Relaxed surfaces of Hg2O2F3H3 (P21)

Miller indices refer to the conventional cell with roughly a = 6.9 Å, b = 4.9 Å, c = 13.8 Å, beta = 90.4°. A slab's termination, or an adsorbate's site, needn't be the most stable one. Unless it was free, the lattice is the bulk crystal's, which may come from another functional.

A (001) slab (12 F, 12 H, 8 Hg and 8 O atoms), relaxed in r2SCAN+rVV10:
40
Lattice="4.9082 0 0 0 6.9305 0 0 0 26.263" pbc="T T F"
O 1.489 4.436 7.108
F 0.719 0.971 7.219
H 0.572 4.416 7.536
H 4.394 0.937 7.745
Hg 2.424 2.68 7.723
Hg 2.399 6.163 7.772
O 3.463 0.942 8.243
F 4.191 4.382 8.283
F 1.649 2.81 10.028
O 1.037 6.272 10.051
Hg 4.872 1.061 10.584
Hg 4.874 4.514 10.62
H 1.86 6.281 10.629
H 2.902 2.776 10.844
O 3.829 2.76 11.252
F 3.23 6.24 11.256
F 1.565 4.252 12.564
H 3.458 6.132 12.629
F 1.365 0.989 12.718
H 3.843 2.766 12.729
H 1.389 4.26 13.534
F 3.819 6.037 13.545
H 1.004 0.894 13.634
F 4.02 2.775 13.699
F 0.776 0.786 15.007
O 1.375 4.266 15.011
H 0.448 4.25 15.419
H 4.314 0.746 15.634
Hg 2.42 2.512 15.643
Hg 2.418 5.965 15.679
O 3.491 0.754 16.212
F 4.104 4.216 16.235
F 1.737 2.645 17.98
O 1.009 6.084 18.02
Hg 4.853 0.863 18.491
Hg 4.878 4.346 18.54
H 1.94 6.089 18.518
H 3.026 2.61 18.727
F 3.173 6.055 19.044
O 3.943 2.59 19.155

A (001) slab (24 F, 24 H, 16 Hg and 16 O atoms), relaxed in r2SCAN+rVV10 with the first 48 atoms held:
80
Lattice="4.9082 0 0 0 6.9305 0 0 0 40.0304" pbc="T T F"
F 1.576 4.231 12.574
H 3.456 6.138 12.625
F 1.366 0.983 12.722
H 3.839 2.782 12.72
H 1.385 4.245 13.543
F 3.82 6.043 13.541
H 1.002 0.888 13.638
F 4.031 2.795 13.689
F 0.777 0.782 15.009
O 1.374 4.254 15.014
H 0.456 4.236 15.444
Hg 2.441 2.506 15.62
H 4.325 0.741 15.652
Hg 2.422 5.958 15.672
O 3.492 0.753 16.215
F 4.115 4.22 16.276
F 1.68 2.737 17.936
O 1.053 6.198 17.952
Hg 4.873 0.997 18.499
H 1.914 6.226 18.485
H 2.984 2.758 18.64
Hg 0.015 4.468 18.595
O 3.853 2.728 19.157
F 3.216 6.2 19.193
F 0.762 0.731 20.837
O 1.399 4.203 20.873
Hg 2.469 2.463 21.435
H 0.53 4.173 21.39
H 4.368 0.705 21.546
Hg 2.419 5.933 21.531
O 3.507 0.733 22.078
F 4.134 4.193 22.094
F 1.661 2.711 23.754
O 1.038 6.178 23.815
Hg 4.876 0.973 24.359
Hg 4.896 4.424 24.41
H 1.871 6.19 24.378
H 2.91 2.695 24.586
O 3.828 2.677 25.016
F 3.231 6.148 25.022
F 1.576 4.136 26.342
H 3.456 6.043 26.392
F 1.366 0.887 26.49
H 3.839 2.686 26.487
H 1.385 4.149 27.31
F 3.82 5.947 27.308
H 1.002 0.792 27.406
F 4.031 2.699 27.456
O 1.494 4.413 7.112
F 0.724 0.948 7.219
H 0.578 4.394 7.542
H 4.401 0.914 7.746
Hg 2.431 2.657 7.723
Hg 2.406 6.14 7.775
O 3.469 0.92 8.244
F 4.198 4.359 8.288
F 1.654 2.807 10.027
O 1.037 6.273 10.055
Hg 4.874 1.062 10.59
Hg 4.883 4.515 10.626
H 1.863 6.282 10.63
H 2.903 2.78 10.836
O 3.83 2.763 11.249
F 3.229 6.241 11.253
F 0.775 0.69 28.777
O 1.375 4.167 28.782
H 0.449 4.151 29.194
H 4.317 0.648 29.4
Hg 2.429 2.416 29.404
Hg 2.42 5.868 29.441
O 3.491 0.658 29.975
F 4.108 4.124 30.003
F 1.744 2.571 31.742
O 1.015 6.01 31.787
Hg 4.86 0.79 32.256
Hg 4.885 4.273 32.308
H 1.947 6.016 32.284
H 3.032 2.537 32.489
F 3.178 5.983 32.812
O 3.948 2.517 32.918
